Relaxed surfaces of SrCdI4 (Cmcm)

Miller indices refer to the conventional cell with roughly a = 8.8 Å, b = 12.7 Å, c = 9.7 Å. A slab's termination, or an adsorbate's site, needn't be the most stable one. Unless it was free, the lattice is the bulk crystal's, which may come from another functional.

A (100) slab (6 Cd, 24 I and 6 Sr atoms), relaxed in r2SCAN:
36
Lattice="9.8596 0 0 0 12.5809 0 0 0 28.7014" pbc="T T F"
I 2.465 6.326 7.676
I 7.395 6.255 7.676
Sr 0 6.29 9.658
Sr 4.93 6.29 9.658
I 0.074 2.995 9.903
I 4.856 2.995 9.903
I 5.004 9.586 9.903
I 9.786 9.586 9.903
Cd 7.395 2.662 10.742
Cd 2.465 9.919 10.742
I 7.395 0.131 12.141
I 7.395 6.057 12.084
I 2.465 6.524 12.084
I 2.465 12.45 12.141
Sr 0 0 14.351
Sr 4.93 0 14.351
I 0.088 3.282 14.351
I 4.842 3.282 14.351
Cd 2.465 4.729 14.351
Cd 7.395 7.852 14.351
I 5.017 9.299 14.351
I 9.772 9.299 14.351
I 7.395 0.131 16.561
I 7.395 6.057 16.618
I 2.465 6.524 16.618
I 2.465 12.45 16.561
Cd 7.395 2.662 17.959
Cd 2.465 9.919 17.959
I 0.074 2.995 18.798
I 4.856 2.995 18.798
I 5.004 9.586 18.798
I 9.786 9.586 18.798
Sr 0 6.29 19.044
Sr 4.93 6.29 19.044
I 2.465 6.326 21.025
I 7.395 6.255 21.025

A (111) slab (8 Cd, 32 I and 8 Sr atoms), relaxed in r2SCAN with the first 14 atoms held:
48
Lattice="13.2503 0 0 5.9137 14.2009 0 0 0 27.0857" pbc="T T F"
I 2.979 4.199 12.047
I 5.936 11.3 12.047
I 9.605 4.41 12.157
I 12.562 11.51 12.157
Sr 0 0 13.543
Sr 2.957 7.1 13.543
I 12.887 7.068 13.535
I 15.844 14.168 13.535
I 3.32 0.033 13.55
I 6.277 7.133 13.55
I 6.603 2.69 14.929
I 9.559 9.791 14.929
I 13.228 2.901 15.039
I 16.185 10.002 15.039
I 11.381 9.485 7.444
I 5.49 10.703 7.415
Sr 8.37 9.738 8.508
I 6.769 6.748 8.832
I 15.454 12.909 9.119
I 8.882 12.934 9.219
I 12.821 5.646 9.548
Cd 17.45 11.095 9.871
Sr 12.699 8.794 10.283
I 6.209 1.67 10.468
I 16.018 8.628 10.552
Sr 9.412 1.472 10.749
I 12.753 1.73 10.81
Cd 10.926 13.39 10.987
Cd 7.963 6.467 11.273
I 9.585 8.802 11.325
Cd 13.31 4.38 12.025
Cd 2.898 2.721 15.06
Cd 8.244 0.634 15.813
I 12.536 12.499 15.76
Cd 11.195 7.911 16.099
I 3.454 5.371 16.276
Sr 6.795 5.629 16.337
I 6.103 12.673 16.533
I 9.998 5.43 16.618
Sr 9.422 12.507 16.802
Cd 4.671 10.207 17.215
I 3.386 1.454 17.537
I 13.239 8.367 17.867
I 6.667 8.392 17.966
I 9.438 0.353 18.254
Sr 13.751 11.563 18.577
I 10.74 11.816 19.642
I 16.631 10.598 19.671

A (130) slab (6 Cd, 24 I and 6 Sr atoms), relaxed in r2SCAN with the first 20 atoms held:
36
Lattice="9.8596 0 0 0 14.6928 0 0 0 30.9537" pbc="T T F"
I 0.03 5.296 12.527
I 4.899 5.296 12.527
I 7.395 12.668 12.61
I 2.465 12.696 12.669
I 7.395 8.69 14.495
I 4.96 1.398 14.637
I 9.829 1.398 14.637
I 2.465 8.717 14.554
Cd 7.395 11.497 15.28
Sr 0 6.693 15.477
Sr 4.93 6.693 15.477
Cd 2.465 1.889 15.674
I 0.03 11.989 16.317
I 4.899 11.989 16.317
I 7.395 4.669 16.4
I 2.465 4.697 16.459
I 2.465 0.718 18.344
I 7.395 0.69 18.285
I 4.96 8.091 18.427
I 9.829 8.091 18.427
I 0.063 13.198 8.701
I 4.867 13.198 8.701
Cd 7.395 13.944 9.109
I 7.395 1.746 10.581
I 2.465 2.046 10.68
Sr 0.242 0.003 11.706
Sr 4.688 0.003 11.706
Cd 7.395 4.582 13.46
Cd 2.465 8.804 17.494
Sr 5.172 13.383 19.247
Sr 9.618 13.383 19.247
I 7.395 11.34 20.273
I 2.465 11.64 20.373
Cd 2.465 14.135 21.845
I 4.993 0.188 22.253
I 9.796 0.188 22.253
